Relaxed structures from a DFT study of Cr on Fe's site at the 1/2⟨111⟩ screw dislocation in Fe (Im-3m)

They can include metastable forms and reference structures, such as a clean host or a free molecule. Learned potentials proposed many of the starting structures, and made any amorphous part.

The defect in the dipole's cell (CrFe404, net moment 919.7 μB), relaxed in RPBE with the first 222 atoms held:
405
Lattice="17.6012 -18.291 1.1845 17.6012 18.291 -1.1845 0 0 7.4357" pbc="T T T"
Fe 18.175 15.226 -0.95
Fe 24.058 9.144 -0.445
Fe 20.51 7.128 -0.298
Fe 20.509 11.158 -0.287
Fe 20.508 3.084 -0.184
Fe 16.999 5.085 -0.235
Fe 16.999 13.2 -0.214
Fe 17.034 1.014 -0.053
Fe 30.013 3.109 -0.129
Fe 20.507 15.203 -0.15
Fe 17.035 17.276 -0.006
Fe 13.578 -1.058 0.101
Fe 26.432 1.082 0.217
Fe 26.433 5.116 0.225
Fe 4.082 -1.06 0.307
Fe 10.033 -3.1 0.448
Fe 32.308 -0.995 0.351
Fe 22.871 7.132 0.449
Fe 10.02 -7.131 0.517
Fe 19.336 9.142 0.537
Fe 22.871 11.155 0.459
Fe 28.854 1.088 0.607
Fe 22.853 3.106 0.568
Fe 19.336 5.101 0.588
Fe 19.335 13.184 0.61
Fe 15.845 3.043 0.66
Fe 15.845 15.245 0.694
Fe 6.449 -5.12 0.797
Fe 19.359 1.037 0.76
Fe 15.905 -1.037 0.896
Fe 28.815 5.121 0.858
Fe 15.929 -13.184 1.045
Fe 6.41 -1.088 1.049
Fe 15.928 -5.101 1.067
Fe 12.411 -3.106 1.088
Fe 25.244 7.131 1.139
Fe 12.393 -11.155 1.196
Fe 12.393 -7.132 1.207
Fe 25.231 3.1 1.208
Fe 31.182 1.061 1.349
Fe 21.691 9.143 1.312
Fe 8.831 -9.145 1.42
Fe 8.831 -5.116 1.43
Fe 8.832 -1.082 1.44
Fe 21.683 5.117 1.364
Fe 18.164 7.119 1.379
Fe 18.164 11.166 1.39
Fe 21.682 13.169 1.386
Fe 18.175 3.062 1.495
Fe 18.175 15.226 1.529
Fe 14.706 0.994 1.598
Fe 21.685 1.059 1.555
Fe 18.23 -17.275 1.661
Fe 18.229 -1.014 1.708
Fe 27.635 3.101 1.712
Fe 14.757 -15.203 1.806
Fe 5.251 -3.109 1.784
Fe 14.756 -3.084 1.84
Fe 11.251 -1.086 1.834
Fe 27.621 7.132 1.801
Fe 14.755 -11.157 1.942
Fe 14.754 -7.127 1.953
Fe 1.757 -1.038 1.991
Fe 24.058 9.144 2.033
Fe 11.206 -9.144 2.1
Fe 11.213 -5.118 2.063
Fe 33.507 1.039 2.143
Fe 24.051 5.118 2.071
Fe 16.999 5.085 2.244
Fe 20.51 7.128 2.181
Fe 20.509 11.158 2.192
Fe 7.643 -7.132 2.333
Fe 24.014 1.086 2.3
Fe 20.508 3.084 2.294
Fe 30.013 3.109 2.349
Fe 16.999 13.2 2.265
Fe 20.507 15.203 2.328
Fe 7.629 -3.101 2.423
Fe 17.034 1.014 2.425
Fe 17.035 17.276 2.473
Fe 17.089 -15.225 2.606
Fe 17.088 -3.061 2.639
Fe 13.578 -1.058 2.58
Fe 13.582 -13.169 2.748
Fe 26.433 1.082 2.696
Fe 26.433 5.116 2.704
Fe 13.573 -9.143 2.822
Fe 13.581 -5.117 2.77
Fe 4.082 -1.06 2.785
Fe 32.308 -0.995 2.83
Fe 10.033 -3.1 2.927
Fe 22.871 7.132 2.927
Fe 22.871 11.155 2.938
Fe 10.02 -7.131 2.995
Fe 22.853 3.106 3.046
Fe 19.336 9.142 3.016
Fe 28.854 1.088 3.085
Fe 15.845 3.043 3.138
Fe 19.336 5.101 3.067
Fe 19.335 13.184 3.089
Fe 19.359 1.037 3.239
Fe 15.845 15.245 3.172
Fe 6.449 -5.12 3.276
Fe 28.815 5.121 3.337
Fe 15.905 -1.037 3.375
Fe 15.929 -13.184 3.524
Fe 15.928 -5.101 3.546
Fe 6.41 -1.088 3.527
Fe 12.411 -3.106 3.567
Fe 25.244 7.131 3.617
Fe 12.393 -11.155 3.675
Fe 12.393 -7.132 3.685
Fe 25.231 3.1 3.686
Fe 31.182 1.061 3.827
Fe 21.683 5.117 3.843
Fe 21.691 9.143 3.791
Fe 8.831 -9.145 3.899
Fe 8.831 -5.116 3.909
Fe 8.831 -1.082 3.919
Fe 18.164 7.119 3.858
Fe 18.164 11.166 3.868
Fe 21.682 13.169 3.865
Fe 21.686 1.059 4.034
Fe 18.175 3.062 3.973
Fe 18.175 15.226 4.007
Fe 18.23 -17.275 4.14
Fe 14.706 0.994 4.076
Fe 18.229 -1.014 4.188
Fe 27.635 3.101 4.191
Fe 14.757 -15.203 4.284
Fe 5.251 -3.109 4.263
Fe 14.755 -3.084 4.319
Fe 11.251 -1.086 4.313
Fe 27.621 7.132 4.279
Fe 14.755 -11.157 4.421
Fe 14.754 -7.127 4.431
Fe 11.213 -5.118 4.542
Fe 1.757 -1.038 4.47
Fe 24.051 5.118 4.549
Fe 24.058 9.144 4.512
Fe 11.206 -9.144 4.579
Fe 33.507 1.039 4.621
Fe 16.999 5.085 4.722
Fe 20.51 7.128 4.66
Fe 20.509 11.158 4.67
Fe 16.999 13.2 4.744
Fe 7.643 -7.132 4.812
Fe 24.013 1.085 4.779
Fe 20.508 3.084 4.773
Fe 30.013 3.11 4.828
Fe 20.507 15.203 4.807
Fe 7.629 -3.101 4.901
Fe 17.034 1.014 4.904
Fe 17.035 17.276 4.952
Fe 17.089 -15.225 5.084
Fe 17.088 -3.061 5.119
Fe 13.578 -1.058 5.058
Fe 13.582 -13.169 5.227
Fe 13.581 -5.117 5.249
Fe 26.432 1.082 5.174
Fe 26.433 5.116 5.183
Fe 13.573 -9.143 5.3
Fe 4.082 -1.06 5.263
Fe 32.308 -0.995 5.308
Fe 10.033 -3.1 5.405
Fe 22.871 7.132 5.406
Fe 22.871 11.155 5.416
Fe 10.02 -7.131 5.474
Fe 22.853 3.106 5.525
Fe 19.336 5.101 5.546
Fe 19.336 9.142 5.494
Fe 28.854 1.088 5.564
Fe 15.845 3.043 5.617
Fe 19.335 13.184 5.568
Fe 19.359 1.037 5.717
Fe 15.845 15.244 5.651
Fe 6.449 -5.12 5.755
Fe 28.815 5.121 5.815
Fe 15.905 -1.037 5.853
Fe 15.929 -13.184 6.002
Fe 15.928 -5.101 6.024
Fe 12.411 -3.106 6.045
Fe 6.41 -1.088 6.005
Fe 25.244 7.131 6.096
Fe 12.393 -11.155 6.153
Fe 12.393 -7.132 6.164
Fe 25.231 3.1 6.165
Fe 31.182 1.061 6.306
Fe 21.683 5.117 6.322
Fe 18.164 7.119 6.337
Fe 21.691 9.143 6.27
Fe 18.164 11.166 6.347
Fe 21.682 13.169 6.343
Fe 8.831 -9.145 6.377
Fe 8.831 -5.116 6.387
Fe 8.831 -1.082 6.398
Fe 21.685 1.059 6.513
Fe 18.175 3.062 6.452
Fe 18.23 -17.275 6.618
Fe 14.706 0.994 6.555
Fe 5.251 -3.109 6.742
Fe 18.229 -1.014 6.666
Fe 27.635 3.101 6.669
Fe 14.757 -15.203 6.763
Fe 14.755 -3.084 6.796
Fe 11.251 -1.086 6.792
Fe 27.621 7.132 6.758
Fe 14.755 -11.157 6.899
Fe 14.754 -7.127 6.91
Fe 1.757 -1.038 6.949
Fe 11.213 -5.118 7.021
Fe 24.051 5.118 7.028
Fe 11.206 -9.144 7.057
Fe 33.507 1.039 7.1
Fe 7.643 -7.132 7.291
Fe 24.013 1.086 7.258
Fe 7.629 -3.101 7.38
Fe 17.089 -15.225 7.562
Fe 17.088 -3.061 7.596
Fe 13.582 -13.169 7.704
Fe 13.581 -5.117 7.726
Fe 13.573 -9.143 7.778
Fe 10.004 9.145 -0.534
Fe 13.503 7.111 -0.366
Fe 13.503 11.175 -0.358
Fe 16.996 9.142 -0.29
Fe 5.323 5.078 0.003
Fe 8.832 3.094 0.224
Fe 8.832 7.126 0.231
Fe 24.089 -3.043 0.357
Fe 12.342 9.143 0.403
Fe 24.093 -7.118 0.479
Fe 12.337 5.081 0.454
Fe 15.831 7.111 0.529
Fe 15.831 11.173 0.539
Fe 7.635 0.999 0.647
Fe 27.606 -5.108 0.678
Fe 4.146 3.031 0.66
Fe 12.372 0.981 0.753
Fe 22.892 -0.979 0.904
Fe 19.418 -3.041 0.996
Fe 31.116 -3.037 0.997
Fe 27.63 -0.998 1.011
Fe 7.658 5.109 0.974
Fe 19.435 -11.172 1.118
Fe 15.928 -9.142 1.118
Fe 19.436 -7.111 1.127
Fe 22.924 -5.073 1.204
Fe 11.168 7.123 1.177
Fe 11.168 11.165 1.184
Fe 22.927 -9.143 1.257
Fe 2.955 0.993 1.306
Fe 11.176 3.046 1.298
Fe 14.669 9.142 1.316
Fe 26.433 -7.126 1.422
Fe 26.432 -3.094 1.428
Fe 14.668 5.076 1.375
Fe 14.668 13.21 1.395
Fe 6.487 3.05 1.627
Fe 29.939 -5.085 1.655
Fe 18.265 -13.2 1.87
Fe 18.269 -9.142 1.946
Fe 18.265 -5.084 1.891
Fe 21.748 -3.027 1.876
Fe 25.24 -0.996 1.868
Fe 10 9.145 1.945
Fe 21.767 -11.172 2.014
Fe 21.767 -7.112 2.023
Fe 29.976 -0.981 1.984
Fe 10.006 5.103 1.958
Fe 13.501 7.112 2.112
Fe 13.501 11.174 2.12
Fe 25.263 -9.145 2.189
Fe 25.26 -5.106 2.172
Fe 5.289 0.981 2.151
Fe 16.997 9.142 2.189
Fe 10.026 0.995 2.268
Fe 13.514 3.033 2.26
Fe 28.778 -3.05 2.507
Fe 20.557 -0.991 2.538
Fe 5.325 5.083 2.482
Fe 20.596 -13.211 2.741
Fe 17.1 -11.165 2.744
Fe 8.832 3.094 2.703
Fe 8.831 7.129 2.707
Fe 20.599 -9.142 2.82
Fe 17.099 -7.118 2.755
Fe 20.597 -5.074 2.761
Fe 24.089 -3.046 2.836
Fe 12.337 5.08 2.932
Fe 12.338 9.143 2.88
Fe 24.095 -11.166 2.95
Fe 24.096 -7.122 2.958
Fe 15.83 7.112 3.008
Fe 15.83 11.173 3.018
Fe 7.635 0.999 3.125
Fe 4.149 3.037 3.138
Fe 27.608 -5.105 3.156
Fe 12.373 0.979 3.231
Fe 19.418 -15.245 3.441
Fe 22.892 -0.98 3.382
Fe 19.418 -3.041 3.475
Fe 31.116 -3.036 3.476
Fe 27.63 -0.998 3.49
Fe 7.658 5.108 3.454
Fe 19.435 -11.172 3.596
Fe 15.927 -9.142 3.596
Fe 19.435 -7.111 3.606
Fe 22.931 -9.143 3.733
Fe 22.927 -5.078 3.683
Fe 11.168 7.123 3.658
Fe 11.168 11.164 3.665
Fe 2.956 0.995 3.784
Fe 11.178 3.041 3.776
Fe 14.665 9.142 3.793
Fe 26.432 -7.129 3.898
Fe 26.433 -3.094 3.906
Fe 14.668 5.076 3.853
Fe 14.669 13.21 3.873
Fe 29.939 -5.084 4.134
Fe 6.487 3.051 4.105
Fe 18.265 -13.2 4.348
Fe 25.24 -0.997 4.347
Fe 18.264 -9.141 4.423
Fe 18.265 -5.084 4.37
Fe 21.751 -3.032 4.353
Fe 10.009 5.098 4.436
Fe 10.004 9.145 4.422
Fe 21.767 -11.172 4.496
Fe 21.768 -7.112 4.504
Fe 29.977 -0.979 4.462
Fe 5.289 0.981 4.63
Fe 13.5 7.112 4.591
Fe 13.5 11.174 4.599
Fe 25.265 -9.144 4.669
Fe 25.26 -5.106 4.652
Fe 10.027 0.994 4.747
Fe 13.514 3.033 4.739
Fe 16.996 9.142 4.667
Fe 28.781 -3.044 4.985
Fe 20.558 -0.993 5.016
Fe 5.327 5.087 4.959
Fe 20.596 -13.21 5.22
Fe 17.1 -11.165 5.223
Fe 17.099 -7.118 5.233
Fe 20.597 -5.075 5.239
Fe 8.833 3.09 5.182
Fe 8.834 7.125 5.186
Fe 20.595 -9.142 5.298
Fe 24.09 -3.046 5.315
Fe 24.095 -11.169 5.427
Fe 24.094 -7.118 5.434
Fe 12.339 5.079 5.412
Fe 12.332 9.143 5.358
Fe 15.83 7.112 5.486
Fe 15.83 11.173 5.496
Fe 27.61 -5.1 5.634
Fe 7.635 0.998 5.604
Fe 4.148 3.036 5.616
Fe 12.373 0.98 5.71
Fe 19.419 -15.245 5.92
Fe 22.892 -0.98 5.861
Fe 7.658 5.104 5.931
Fe 19.419 -3.042 5.954
Fe 31.117 -3.037 5.955
Fe 27.631 -0.997 5.968
Fe 19.433 -11.173 6.075
Fe 15.927 -9.142 6.075
Fe 19.433 -7.11 6.085
Fe 11.17 7.122 6.136
Fe 11.17 11.166 6.143
Fe 22.927 -9.143 6.212
Fe 22.929 -5.081 6.16
Fe 2.955 0.994 6.262
Fe 11.176 3.046 6.255
Fe 14.668 5.075 6.332
Fe 14.664 9.142 6.271
Fe 26.435 -7.125 6.378
Fe 26.433 -3.09 6.385
Fe 14.669 13.21 6.352
Fe 29.941 -5.083 6.613
Fe 6.486 3.047 6.583
Fe 18.265 -13.2 6.827
Fe 18.264 -5.084 6.848
Fe 21.751 -3.032 6.832
Fe 25.239 -0.995 6.825
Fe 18.269 -9.141 6.903
Fe 29.976 -0.98 6.941
Fe 10.004 5.107 6.916
Fe 21.764 -11.174 6.973
Fe 21.765 -7.111 6.981
Cr 25.264 -9.145 7.147
Fe 25.26 -5.102 7.13
Fe 5.289 0.98 7.108
Fe 10.026 0.996 7.225
Fe 13.514 3.034 7.218
Fe 28.778 -3.05 7.464
Fe 20.558 -0.992 7.495
Fe 20.595 -13.212 7.698
Fe 17.1 -11.165 7.701
Fe 17.1 -7.118 7.712
Fe 20.595 -5.073 7.718
Fe 20.605 -9.142 7.778
Fe 24.093 -11.169 7.907
Fe 19.418 -15.245 8.398

The defect in the dipole's cell (CrFe404, net moment 918.6 μB), relaxed in RPBE with the first 222 atoms held:
405
Lattice="17.6012 -18.291 1.1845 17.6012 18.291 -1.1845 0 0 7.4357" pbc="T T T"
Fe 10.001 9.145 -0.533
Fe 13.5 7.113 -0.365
Fe 20.51 7.128 -0.298
Fe 16.994 9.142 -0.29
Fe 20.509 11.158 -0.287
Fe 16.999 5.085 -0.235
Fe 17.034 1.014 -0.053
Fe 20.507 15.203 -0.15
Fe 5.326 5.087 -0.002
Fe 13.578 -1.058 0.101
Fe 8.832 3.096 0.226
Fe 8.832 7.13 0.232
Fe 4.082 -1.06 0.307
Fe 10.033 -3.1 0.448
Fe 12.335 9.144 0.402
Fe 10.02 -7.131 0.517
Fe 12.337 5.082 0.456
Fe 15.829 7.112 0.529
Fe 19.336 9.142 0.537
Fe 22.871 11.155 0.459
Fe 7.635 1 0.646
Fe 19.336 5.101 0.588
Fe 19.335 13.184 0.61
Fe 4.149 3.038 0.658
Fe 15.845 3.043 0.66
Fe 6.449 -5.12 0.797
Fe 12.371 0.982 0.752
Fe 15.905 -1.037 0.896
Fe 19.419 -3.043 0.995
Fe 6.41 -1.088 1.049
Fe 7.658 5.109 0.974
Fe 19.435 -11.172 1.117
Fe 19.435 -7.112 1.126
Fe 15.928 -5.101 1.067
Fe 12.411 -3.106 1.088
Fe 12.393 -7.132 1.207
Fe 11.17 7.123 1.181
Fe 22.929 -9.143 1.254
Fe 11.175 3.049 1.299
Fe 14.663 9.142 1.315
Fe 21.691 9.143 1.312
Fe 8.831 -5.116 1.43
Fe 8.832 -1.082 1.44
Fe 14.667 5.076 1.375
Fe 18.164 7.119 1.379
Fe 18.164 11.166 1.39
Fe 21.682 13.169 1.386
Fe 18.175 3.062 1.495
Fe 14.706 0.994 1.598
Fe 6.487 3.052 1.626
Fe 18.229 -1.014 1.708
Fe 5.251 -3.109 1.784
Fe 14.756 -3.084 1.84
Fe 11.251 -1.086 1.834
Fe 18.27 -9.142 1.946
Fe 18.265 -5.085 1.89
Fe 10.001 9.145 1.945
Fe 21.764 -11.173 2.012
Fe 14.754 -7.127 1.953
Fe 21.764 -7.112 2.022
Fe 10.005 5.107 1.962
Fe 11.213 -5.118 2.063
Fe 13.5 7.113 2.113
Fe 25.263 -9.144 2.189
Fe 5.29 0.982 2.15
Fe 16.999 5.085 2.244
Fe 20.51 7.128 2.181
Fe 16.994 9.142 2.188
Fe 20.509 11.158 2.192
Fe 7.643 -7.132 2.333
Fe 10.025 0.998 2.265
Fe 13.513 3.035 2.261
Fe 20.507 15.203 2.328
Fe 7.629 -3.101 2.423
Fe 17.034 1.014 2.425
Fe 5.326 5.086 2.477
Fe 17.088 -3.061 2.639
Fe 13.578 -1.058 2.58
Fe 20.597 -13.209 2.74
Fe 8.832 3.096 2.705
Fe 8.832 7.13 2.711
Fe 20.601 -9.142 2.82
Fe 17.1 -7.119 2.755
Fe 13.581 -5.117 2.77
Fe 20.597 -5.076 2.76
Fe 4.082 -1.06 2.785
Fe 24.094 -11.165 2.946
Fe 10.033 -3.1 2.927
Fe 12.337 5.082 2.934
Fe 12.335 9.143 2.881
Fe 22.871 11.155 2.938
Fe 10.02 -7.131 2.995
Fe 15.829 7.112 3.008
Fe 19.336 9.142 3.016
Fe 7.635 1 3.124
Fe 4.149 3.038 3.136
Fe 15.845 3.043 3.138
Fe 19.336 5.101 3.067
Fe 19.335 13.184 3.089
Fe 12.371 0.982 3.231
Fe 6.449 -5.12 3.276
Fe 15.905 -1.037 3.375
Fe 15.928 -5.101 3.546
Fe 19.419 -3.043 3.475
Fe 6.41 -1.088 3.527
Fe 7.658 5.109 3.453
Fe 19.435 -11.172 3.595
Fe 19.435 -7.112 3.605
Fe 12.411 -3.106 3.567
Fe 22.929 -9.143 3.732
Fe 12.393 -7.132 3.685
Fe 11.17 7.123 3.659
Fe 11.175 3.049 3.777
Fe 14.663 9.142 3.793
Fe 21.691 9.143 3.791
Fe 8.831 -5.116 3.909
Fe 8.831 -1.082 3.919
Fe 14.667 5.076 3.853
Fe 18.164 7.119 3.858
Fe 18.164 11.166 3.868
Fe 21.682 13.169 3.865
Fe 18.175 3.062 3.973
Fe 14.706 0.994 4.076
Fe 6.487 3.052 4.104
Fe 18.229 -1.014 4.188
Fe 5.251 -3.109 4.263
Fe 14.755 -3.084 4.319
Fe 11.251 -1.086 4.313
Fe 18.27 -9.142 4.425
Fe 14.754 -7.127 4.431
Fe 18.265 -5.085 4.37
Fe 10.005 5.107 4.44
Fe 10.001 9.145 4.424
Fe 21.764 -11.173 4.492
Fe 21.764 -7.112 4.5
Fe 11.213 -5.118 4.542
Fe 5.29 0.982 4.629
Fe 13.5 7.113 4.592
Fe 25.263 -9.144 4.668
Fe 10.025 0.998 4.744
Fe 13.513 3.035 4.74
Fe 16.999 5.085 4.722
Fe 20.51 7.128 4.66
Fe 16.994 9.142 4.667
Fe 20.509 11.158 4.67
Fe 7.643 -7.132 4.812
Fe 20.507 15.203 4.807
Fe 7.629 -3.101 4.901
Fe 17.034 1.014 4.904
Fe 5.326 5.087 4.956
Fe 17.088 -3.061 5.119
Fe 13.578 -1.058 5.058
Fe 20.597 -13.209 5.218
Fe 17.1 -7.119 5.234
Fe 13.581 -5.117 5.249
Fe 20.597 -5.076 5.237
Fe 8.832 3.096 5.183
Fe 8.832 7.13 5.19
Fe 20.601 -9.142 5.298
Fe 4.082 -1.06 5.263
Fe 24.094 -11.165 5.425
Fe 10.033 -3.1 5.405
Fe 12.337 5.082 5.413
Fe 12.335 9.144 5.36
Fe 22.871 11.155 5.416
Fe 10.02 -7.131 5.474
Fe 19.336 5.101 5.546
Fe 15.829 7.112 5.486
Fe 19.336 9.142 5.494
Fe 7.635 1 5.603
Fe 4.149 3.038 5.614
Fe 15.845 3.043 5.617
Fe 19.335 13.184 5.568
Fe 12.371 0.982 5.71
Fe 6.449 -5.12 5.755
Fe 15.905 -1.037 5.853
Fe 7.658 5.109 5.932
Fe 15.928 -5.101 6.024
Fe 12.411 -3.106 6.045
Fe 19.419 -3.043 5.954
Fe 6.41 -1.088 6.005
Fe 19.435 -11.172 6.074
Fe 19.435 -7.112 6.084
Fe 11.17 7.123 6.138
Fe 22.929 -9.143 6.211
Fe 12.393 -7.132 6.164
Fe 11.175 3.049 6.256
Fe 14.667 5.076 6.332
Fe 18.164 7.119 6.337
Fe 14.663 9.142 6.272
Fe 21.691 9.143 6.27
Fe 18.164 11.166 6.347
Fe 21.682 13.169 6.343
Fe 8.831 -5.116 6.387
Fe 8.831 -1.082 6.398
Fe 18.175 3.062 6.452
Fe 14.706 0.994 6.555
Fe 6.487 3.052 6.583
Fe 5.251 -3.109 6.742
Fe 18.229 -1.014 6.666
Fe 18.265 -5.085 6.848
Fe 14.755 -3.084 6.796
Fe 11.251 -1.086 6.792
Fe 18.27 -9.142 6.903
Fe 14.754 -7.127 6.91
Fe 10.005 5.107 6.919
Fe 21.764 -11.173 6.969
Fe 21.764 -7.112 6.978
Fe 11.213 -5.118 7.021
Fe 25.263 -9.144 7.146
Fe 5.29 0.982 7.108
Fe 10.025 0.998 7.223
Fe 13.513 3.035 7.219
Fe 7.643 -7.132 7.291
Fe 7.629 -3.101 7.38
Fe 17.088 -3.061 7.596
Fe 20.597 -13.209 7.696
Fe 17.1 -7.119 7.711
Fe 13.581 -5.117 7.726
Fe 20.597 -5.076 7.716
Fe 20.601 -9.142 7.776
Fe 24.094 -11.165 7.903
Fe 18.175 15.226 -0.948
Fe 24.059 9.144 -0.446
Fe 13.5 11.174 -0.355
Fe 20.507 3.085 -0.186
Fe 16.999 13.2 -0.212
Fe 30.014 3.11 -0.134
Fe 17.035 17.275 -0.003
Fe 26.431 1.084 0.227
Fe 26.435 5.111 0.221
Fe 24.089 -3.048 0.358
Fe 32.304 -0.994 0.355
Fe 22.872 7.132 0.448
Fe 24.093 -7.123 0.476
Fe 15.829 11.173 0.54
Cr 28.853 1.086 0.606
Fe 22.851 3.107 0.564
Fe 27.606 -5.111 0.684
Fe 15.844 15.246 0.696
Fe 19.358 1.037 0.759
Fe 22.894 -0.981 0.902
Fe 28.814 5.116 0.854
Fe 15.932 -13.182 1.044
Fe 31.112 -3.034 1.002
Fe 27.629 -1.001 1.002
Fe 15.929 -9.141 1.117
Fe 25.245 7.13 1.136
Fe 12.393 -11.155 1.194
Fe 22.927 -5.082 1.201
Fe 25.23 3.1 1.205
Fe 11.17 11.165 1.19
Fe 2.958 0.995 1.306
Fe 8.832 -9.146 1.419
Fe 26.432 -7.131 1.425
Fe 26.433 -3.1 1.435
Fe 31.184 1.06 1.353
Fe 21.682 5.118 1.363
Fe 14.668 13.209 1.397
Fe 18.175 15.226 1.53
Fe 21.684 1.059 1.551
Fe 18.231 -17.275 1.663
Fe 29.938 -5.085 1.66
Fe 27.631 3.101 1.712
Fe 14.757 -15.203 1.805
Fe 27.622 7.132 1.798
Fe 18.267 -13.199 1.869
Fe 14.755 -11.157 1.94
Fe 21.752 -3.034 1.873
Fe 25.245 -0.998 1.868
Fe 1.757 -1.038 1.992
Fe 29.974 -0.987 1.989
Fe 24.059 9.145 2.033
Fe 11.206 -9.144 2.099
Fe 33.512 1.039 2.147
Fe 24.049 5.119 2.068
Fe 13.5 11.173 2.123
Fe 25.257 -5.111 2.177
Fe 24.013 1.085 2.293
Fe 20.508 3.084 2.293
Fe 30.015 3.109 2.346
Fe 16.999 13.2 2.266
Fe 28.778 -3.05 2.512
Fe 20.558 -0.994 2.536
Fe 17.035 17.276 2.476
Fe 17.092 -15.224 2.606
Fe 13.58 -13.174 2.745
Fe 17.101 -11.165 2.743
Fe 26.426 1.083 2.704
Fe 26.43 5.119 2.702
Fe 13.574 -9.143 2.82
Fe 24.091 -3.048 2.837
Fe 32.302 -0.994 2.831
Fe 22.871 7.133 2.927
Fe 24.093 -7.124 2.955
Fe 22.852 3.106 3.043
Fe 15.83 11.172 3.018
Fe 28.851 1.084 3.085
Fe 27.606 -5.108 3.163
Fe 19.358 1.037 3.237
Fe 15.844 15.245 3.175
Fe 28.816 5.114 3.332
Fe 19.421 -15.243 3.441
Fe 22.893 -0.981 3.38
Fe 15.929 -13.184 3.522
Fe 31.116 -3.041 3.48
Fe 27.627 -1.001 3.482
Fe 15.929 -9.141 3.596
Fe 25.242 7.134 3.616
Fe 12.393 -11.156 3.672
Fe 22.927 -5.082 3.68
Fe 25.231 3.1 3.683
Fe 11.17 11.165 3.669
Fe 2.958 0.995 3.785
Fe 31.179 1.061 3.832
Fe 21.683 5.117 3.842
Fe 8.832 -9.146 3.897
Fe 26.432 -7.13 3.904
Fe 26.432 -3.098 3.914
Fe 14.669 13.207 3.875
Fe 21.685 1.059 4.03
Fe 18.175 15.226 4.009
Fe 18.236 -17.275 4.143
Fe 29.938 -5.086 4.139
Fe 27.633 3.098 4.19
Fe 14.754 -15.204 4.283
Fe 18.266 -13.2 4.348
Fe 25.24 -0.998 4.348
Fe 27.622 7.13 4.277
Fe 14.755 -11.157 4.418
Fe 21.752 -3.034 4.352
Fe 1.758 -1.038 4.471
Fe 29.972 -0.982 4.463
Fe 24.051 5.118 4.546
Fe 24.058 9.145 4.512
Fe 11.206 -9.145 4.578
Fe 33.509 1.038 4.625
Fe 13.501 11.172 4.602
Fe 25.259 -5.107 4.655
Fe 16.999 13.2 4.745
Fe 24.012 1.086 4.771
Fe 20.507 3.084 4.772
Fe 30.012 3.106 4.823
Fe 28.777 -3.052 4.991
Fe 20.558 -0.994 5.014
Fe 17.034 17.276 4.954
Fe 17.09 -15.225 5.084
Fe 13.583 -13.168 5.222
Fe 17.101 -11.164 5.221
Fe 26.43 1.081 5.183
Fe 26.431 5.118 5.179
Fe 13.574 -9.142 5.299
Fe 24.09 -3.048 5.316
Fe 32.303 -0.992 5.313
Fe 24.094 -7.123 5.433
Fe 22.871 7.132 5.405
Fe 22.853 3.106 5.521
Fe 15.83 11.172 5.497
Fe 27.606 -5.109 5.642
Fe 28.85 1.086 5.563
Fe 19.357 1.037 5.716
Fe 15.845 15.244 5.653
Fe 28.813 5.113 5.813
Fe 19.42 -15.244 5.92
Fe 22.894 -0.98 5.859
Fe 15.93 -13.184 6.001
Fe 31.116 -3.042 5.957
Fe 27.627 -1.004 5.961
Fe 15.93 -9.14 6.074
Fe 25.244 7.131 6.094
Fe 11.17 11.164 6.147
Fe 12.394 -11.156 6.151
Fe 22.928 -5.082 6.158
Fe 25.233 3.101 6.162
Fe 2.957 0.995 6.263
Fe 31.183 1.062 6.309
Fe 21.683 5.117 6.32
Fe 8.832 -9.145 6.376
Fe 26.432 -7.13 6.382
Fe 26.432 -3.095 6.392
Fe 14.667 13.211 6.355
Fe 21.681 1.059 6.507
Fe 18.231 -17.275 6.62
Fe 29.938 -5.088 6.617
Fe 27.63 3.103 6.664
Fe 14.755 -15.205 6.763
Fe 18.266 -13.2 6.826
Fe 21.752 -3.034 6.83
Fe 25.241 -0.992 6.828
Fe 27.622 7.13 6.756
Fe 14.758 -11.153 6.895
Fe 1.757 -1.038 6.949
Fe 29.974 -0.986 6.941
Fe 24.051 5.117 7.025
Fe 11.206 -9.144 7.056
Fe 25.259 -5.107 7.133
Fe 33.503 1.038 7.102
Fe 24.01 1.088 7.25
Fe 28.776 -3.052 7.468
Fe 20.558 -0.994 7.493
Fe 17.09 -15.225 7.563
Fe 13.585 -13.166 7.7
Fe 17.102 -11.164 7.7
Fe 13.573 -9.143 7.778
Fe 19.42 -15.244 8.398
